Relaxed structures from a DFT study of these cases:
- an O vacancy with added 2 H near the interface of amorphous Al2O3 on amorphous SiO2
- an O vacancy near the interface of amorphous Al2O3 on amorphous SiO2

They can include metastable forms and reference structures, such as a clean host or a free molecule. Learned potentials proposed many of the starting structures, and made any amorphous part.

A periodic cell (Al52H2O147Si35), relaxed in HSE06:
236
Lattice="11 0 0 0 11 0 0 0 24.3453" pbc="T T T"
Al 5.406 0.974 0.112
Al 2.433 8.373 0.07
Al 2.546 2.898 0.16
O 2.937 6.294 0.239
Si 7.204 7.405 0.277
O 4.237 8.668 0.304
O 1.104 1.937 0.43
O 4.111 2.124 0.506
Si 8.977 5.139 0.472
Al 6.066 4.8 0.591
O 2.439 10.246 0.613
Al 0.947 0.182 0.772
Al 10.582 2.799 0.919
O 7.718 4.341 1.178
O 6.13 6.523 1.179
O 9.501 1.537 1.253
Al 9.93 7.724 1.287
O 8.179 8.286 1.276
Al 3.918 9.95 1.603
O 5.207 0.15 1.706
O 9.63 6.01 1.713
O 1.921 7.941 1.718
O 2.692 3.697 1.789
Al 2.462 6.272 1.98
O 5.501 4.046 2.052
Al 4.224 2.916 2.169
O 10.991 3.581 2.45
O 0.683 10.798 2.517
Al 8.557 1.268 2.634
O 10.605 8.461 2.668
O 7.566 10.818 2.832
Al 5.481 6.802 2.903
O 5.856 8.485 2.851
Al 1.336 9.127 2.925
Al 7.487 9.072 2.853
Al 7.182 4.076 3.013
O 7.115 2.24 3.139
Al 10.352 5.131 3.099
O 1.308 5.53 3.101
Al 5.963 0.805 3.242
Al 1.593 3.684 3.243
O 3.76 6.415 3.233
O 3.137 9.784 3.161
O 4.439 1.913 3.59
O 8.788 4.372 3.766
Al 0.358 0.786 3.928
O 1.643 1.979 3.903
O 6.372 5.581 3.86
O 9.689 1.394 3.998
O 8.46 8.346 4.104
O 10.219 6.233 4.445
Al 10.279 7.972 4.422
O 2.916 4.008 4.459
O 1.046 8.567 4.597
O 5.545 10.756 4.634
Al 3.898 10.106 4.704
Al 2.99 5.74 4.803
Al 3.159 2.171 4.903
O 2.966 0.389 5.522
Al 9.595 2.358 5.476
O 10.978 3.419 5.525
Al 9.202 5.133 5.476
O 0.219 10.879 5.486
Al 6.273 5.864 5.636
O 3.632 8.607 5.571
O 6.138 7.688 5.773
Al 7.937 8.118 5.805
O 8.497 3.537 6.143
O 4.331 5.768 6.064
O 7.987 6.283 6.074
O 1.889 6.515 6.065
Al 1.971 8.291 6.061
O 9.839 8.363 6.237
O 7.905 9.931 6.184
Al 6.406 10.829 6.194
O 6.109 4.219 6.418
Al 9.651 10.332 6.508
Al 1.586 0.152 6.59
O 3.469 2.713 6.605
O 9.511 1.18 6.763
O 6.509 1.415 6.756
Al 4.46 4.148 6.908
O 10.289 5.51 6.91
Al 4.808 8.051 6.853
Al 7.143 2.954 7.058
Al 0.106 4.01 7.161
O 5.281 9.812 7.156
O 1.703 9.567 7.383
O 1.243 1.48 7.693
O 1.745 4.384 7.731
Al 1.956 6.169 7.864
Al 9.778 6.868 7.906
O 3.157 7.68 7.951
Al 2.584 2.843 8.238
Al 10.474 1.285 8.332
O 9.93 10.431 8.277
O 10.163 3.122 8.425
O 5.688 7.232 8.465
O 8.468 8.051 8.507
O 4.369 3.767 8.649
O 0.5 6.947 8.683
O 7.22 3.353 8.816
Al 5.384 10.203 8.816
O 8.659 5.682 8.879
Al 2.351 9.217 9.065
Al 8.859 3.978 9.302
H 3.129 5.826 9.278
Al 7.313 6.775 9.253
Al 8.658 9.658 9.258
O 7.02 10.376 9.344
Al 4.165 7.198 9.416
O 4.848 0.664 9.623
O 4.154 9.176 9.58
Al 5.739 3.834 9.778
O 2.019 2.695 9.904
H 0.901 4.991 9.98
O 2.197 10.736 9.975
O 10.756 1.061 10.168
O 6.167 5.453 10.366
Al 6.482 0.877 10.478
Al 0.641 6.654 10.541
O 2.062 7.896 10.546
O 8.154 1.385 10.635
Al 1.498 1.238 10.766
O 9.222 10.015 10.87
Al 3.854 10.741 10.949
O 9.324 4.017 10.951
O 7.534 7.416 10.965
O 10.223 7.504 11.049
Si 9.458 0.573 11.112
O 5.856 2.659 11.148
Al 1.562 3.968 11.179
O 4.371 7.12 11.232
Al 6.044 6.645 11.715
O 5.67 10.926 11.784
O 3.161 4.062 11.86
Si 3.108 8.026 11.883
O 2.909 0.945 11.982
Si 8.92 7.413 11.951
O 0.809 2.545 12.117
O 1 5.588 12.115
O 3.532 9.492 12.156
Si 8.915 4.412 12.435
O 9.858 0.963 12.629
Si 6.214 2.994 12.745
O 8.964 5.985 12.706
O 7.378 4.07 12.762
O 2.457 7.388 13.189
O 8.575 8.43 13.157
Si 10.653 2.23 13.255
O 6.158 7.349 13.266
Si 5.887 0.144 13.384
Si 3.429 3.823 13.415
O 6.636 1.599 13.454
O 9.833 3.594 13.472
O 5.045 3.777 13.539
Si 3.038 0.905 13.621
Si 1.598 6.072 13.575
Si 7.168 8.381 13.987
O 4.459 0.329 14.09
O 2.905 2.446 14.083
O 6.669 9.931 14.052
O 2.625 4.993 14.214
O 1.885 0.048 14.352
O 0.426 6.432 14.608
O 0.058 1.796 14.749
Si 0.91 0.651 15.502
O 7.37 7.889 15.498
Si 10.912 6.55 16.138
O 0.021 10.496 16.158
O 9.679 5.542 16.437
O 10.394 8.044 16.457
O 1.779 1.304 16.679
Si 6.902 7.894 17.033
O 1.138 6.188 17.11
O 5.409 7.288 17.202
Si 10.662 9.399 17.286
O 7.008 9.461 17.53
O 8.175 1.193 17.669
O 1.601 3.684 17.664
Si 8.835 5.563 17.828
O 7.767 6.769 17.807
O 3.141 8.17 17.854
Si 1.828 2.146 18.035
O 8.226 4.043 17.985
Si 1.853 5.195 18.149
O 3.432 5.579 18.113
O 9.411 9.928 18.142
Si 4.206 7.008 18.22
Si 7.966 10.619 18.205
O 0.769 9.108 18.411
Si 8.045 2.553 18.621
O 3.272 1.974 18.752
Si 2.268 8.975 18.935
O 9.822 6.054 19.015
O 0.737 1.554 19.106
O 2.87 10.441 19.077
O 6.56 2.363 19.262
O 1.196 5.313 19.637
O 7.345 10.864 19.688
Si 3.375 0.76 19.819
O 4.678 7.138 19.781
O 9.1 2.454 19.865
Si 6.371 1.056 20.218
O 4.87 0.527 20.259
Si 10.763 5.739 20.291
O 2.395 8.169 20.339
Si 0.8 1.295 20.721
Si 3.702 7.497 21.035
O 2.376 1.075 21.072
O 9.854 4.681 21.099
Si 9.687 3.111 21.234
O 10.909 0.073 21.252
O 0.068 6.825 21.414
O 0.193 2.573 21.487
O 6.665 1.474 21.717
O 3.398 6.207 21.951
O 4.446 8.582 21.978
O 9.956 8.933 22.192
O 8.731 2.769 22.487
Si 10.113 10.488 22.553
Si 0.072 7.849 22.653
O 8.661 0.166 22.754
Si 7.784 1.511 22.864
O 1.582 8.343 22.942
O 2.562 4.046 23.259
Si 3.49 5.351 23.32
Si 5.127 9.116 23.313
O 5.195 10.689 23.346
O 6.545 8.351 23.534
O 5.027 4.907 23.604
O 8.094 6.217 23.928
O 10.895 10.564 23.942
O 10.579 7.34 24.108
O 6.94 1.724 24.221
O 10.079 4.156 24.279

A periodic cell (Al52O148Si35), relaxed in r2SCAN:
235
Lattice="11 0 0 0 11 0 0 0 24.3453" pbc="T T T"
Al 2.195 8.866 0.006
Al 5.481 1.027 0.144
Al 2.515 2.807 0.106
O 0.961 1.987 0.269
Si 7.075 7.425 0.337
O 4.019 8.927 0.333
O 3.095 6.064 0.374
O 4.12 2.095 0.492
Si 8.836 5.158 0.469
Al 5.957 4.855 0.647
O 2.203 10.57 0.653
Al 0.505 0.358 0.898
Al 10.526 2.862 0.869
O 7.601 4.364 1.206
Al 9.901 7.723 1.167
O 9.708 1.37 1.291
O 6.022 6.601 1.326
O 8.115 8.3 1.276
O 1.855 8.064 1.546
Al 3.707 10.279 1.571
O 9.545 6.036 1.673
O 5.202 0.196 1.751
O 2.576 3.455 1.788
Al 2.43 6.42 1.931
O 5.378 4.057 2.067
Al 4.159 2.859 2.186
O 10.88 3.562 2.437
Al 8.559 1.206 2.605
O 10.58 8.43 2.551
O 0.545 10.836 2.619
Al 1.267 9.179 2.833
O 7.564 10.762 2.832
O 1.22 5.554 2.894
Al 7.66 9.03 2.899
O 7.099 2.202 2.998
Al 7.103 4.029 3.037
Al 10.288 5.148 3.055
Al 5.456 6.654 3.103
O 3.06 9.872 3.14
Al 1.507 3.683 3.179
O 3.676 6.536 3.269
Al 5.928 0.826 3.353
O 6.308 8.113 3.608
O 4.391 1.941 3.675
O 8.716 4.409 3.696
Al 0.268 0.827 4.039
O 9.575 1.372 4.048
O 1.518 2.034 4.049
O 6.217 5.336 4.018
O 8.685 8.403 4.148
O 2.723 4.061 4.425
Al 10.356 7.883 4.352
O 1.083 8.458 4.418
O 10.267 6.145 4.504
O 5.478 10.581 4.562
Al 3.773 10.173 4.726
Al 2.926 5.762 4.813
Al 3.09 2.326 5.024
Al 9.092 5.059 5.444
Al 7.404 8.021 5.38
Al 9.262 2.285 5.542
O 0.242 10.802 5.509
O 2.973 0.504 5.601
O 10.56 3.482 5.634
O 3.388 8.732 5.689
O 4.304 5.529 5.835
Al 6.112 5.726 5.831
O 7.855 6.326 5.787
O 6.645 1.472 5.903
O 8.146 3.554 6.059
Al 1.617 8.308 6.064
O 7.919 9.705 6.09
Al 6.494 10.786 6.079
O 1.862 6.543 6.162
O 5.88 7.5 6.276
O 10.344 8.348 6.254
Al 9.663 10.2 6.471
Al 1.595 0.131 6.621
O 9.429 1.036 6.77
O 3.404 2.922 6.756
Al 6.838 2.832 6.947
Al 4.557 8.408 6.967
O 5.994 4.423 7.148
O 9.891 5.485 7.123
O 5.475 9.912 7.142
Al 10.719 3.957 7.305
Al 4.201 4.52 7.327
O 1.659 9.546 7.438
Al 9.985 7.166 7.564
O 1.175 1.409 7.728
O 1.377 4.243 7.757
Al 1.798 5.941 7.916
Al 2.357 2.799 8.284
O 3.508 5.995 8.278
O 9.958 10.228 8.253
Al 10.425 1.102 8.354
O 9.996 2.888 8.525
O 0.518 7.078 8.48
O 6.676 2.373 8.616
O 3.97 8.77 8.615
O 8.671 7.686 8.652
Al 5.664 9.686 8.923
O 4.173 3.792 9.032
O 7.265 10.538 9.031
Al 2.422 9.449 9.068
Al 8.654 9.476 9.25
O 7.866 4.674 9.314
O 4.967 0.246 9.496
Al 6.056 3.89 9.462
Al 7.461 6.483 9.478
O 6.299 8.106 9.665
Al 6.598 1.067 9.937
Al 8.978 3.399 9.892
O 1.828 2.754 9.981
O 2.434 10.931 9.978
Al 3.769 5.389 10.071
O 1.742 5.534 10.121
O 5.71 5.597 10.066
O 10.876 0.859 10.187
Al 0.706 6.976 10.263
O 8.448 1.637 10.427
O 1.898 8.302 10.375
Al 1.591 1.249 10.871
O 6.046 2.784 10.93
O 9.079 10.011 10.858
O 10.228 4.071 11.03
Al 4.124 10.971 11.008
Si 9.519 0.52 11.076
O 10.303 7.364 11.137
Al 1.43 4.041 11.237
O 7.75 6.772 11.206
O 4.033 6.923 11.15
Al 5.849 7.259 11.217
O 5.951 0.231 11.64
O 3.339 4.263 11.609
Si 3.002 8.091 11.629
O 3.824 9.424 11.761
O 3.167 1.091 12.001
O 7.972 3.98 12.065
Si 9.056 7.155 12.128
O 0.939 2.254 12.298
Si 6.592 3.221 12.405
Si 9.505 4.381 12.498
O 9.795 0.848 12.625
O 0.996 5.051 12.631
O 2.08 7.517 12.814
O 6.026 8.012 12.775
O 5.51 4.215 13.111
O 9.405 5.87 13.055
Si 6.242 0.457 13.223
Si 3.875 4.196 13.153
O 8.635 8.313 13.157
O 6.935 1.931 13.325
Si 10.72 1.967 13.357
Si 3.404 1.246 13.618
O 9.947 3.348 13.633
Si 1.772 6.087 13.568
Si 7.142 8.629 13.745
O 3.398 2.835 13.918
O 7.073 10.259 13.885
O 4.819 0.576 13.985
O 3.225 5.439 13.979
O 2.328 0.38 14.442
O 0.038 1.42 14.828
O 0.818 6.472 14.79
O 7.005 7.981 15.224
Si 1.185 0.575 15.566
O 0.62 10.188 16.13
Si 0.085 6.533 16.203
O 9.915 5.423 16.402
O 10.4 7.979 16.468
O 1.788 1.387 16.794
Si 6.932 7.935 16.826
Si 10.833 9.324 17.246
O 1.236 6.3 17.3
O 5.495 7.365 17.312
O 7.206 9.479 17.339
O 7.896 6.771 17.412
O 8.212 1.263 17.547
O 1.807 3.76 17.714
Si 8.909 5.552 17.677
O 8.223 4.069 17.899
O 9.605 10.126 17.901
O 3.275 8.344 17.985
Si 8.098 10.668 18.033
Si 1.924 2.222 18.14
Si 1.961 5.26 18.272
O 3.519 5.71 18.294
Si 4.306 7.141 18.349
Si 8.072 2.579 18.546
O 0.75 8.944 18.513
O 3.378 1.944 18.799
O 9.797 6.075 18.938
Si 2.247 8.966 19.059
O 6.607 2.326 19.231
O 0.839 1.702 19.254
O 2.651 10.481 19.364
O 7.467 10.838 19.537
O 1.186 5.255 19.705
O 9.154 2.484 19.777
Si 3.426 0.77 19.916
O 4.781 7.253 19.915
O 4.945 0.373 20.141
Si 6.437 0.964 20.118
Si 10.727 5.756 20.224
O 2.377 8.047 20.385
Si 0.925 1.405 20.866
O 9.811 4.726 21.053
Si 3.712 7.499 21.121
O 2.529 1.284 21.2
Si 9.654 3.155 21.177
O 0.017 6.887 21.3
O 0.185 0.091 21.444
O 0.128 2.608 21.587
O 6.682 1.312 21.651
O 3.422 6.213 22.034
O 4.309 8.687 22.051
O 9.907 8.987 22.087
O 8.59 2.881 22.358
Si 10.99 7.864 22.556
Si 10.18 10.488 22.578
O 8.81 0.309 22.715
Si 7.789 1.547 22.779
O 1.483 8.402 22.894
O 2.625 3.969 23.215
Si 3.541 5.282 23.36
Si 5.005 9.222 23.37
O 5.186 10.786 23.353
O 5.115 4.877 23.537
O 6.37 8.385 23.645
O 7.921 6.237 23.954
O 10.446 7.28 23.965
O 10.782 10.328 24.072
O 7.029 1.721 24.194
O 9.9 4.149 24.243
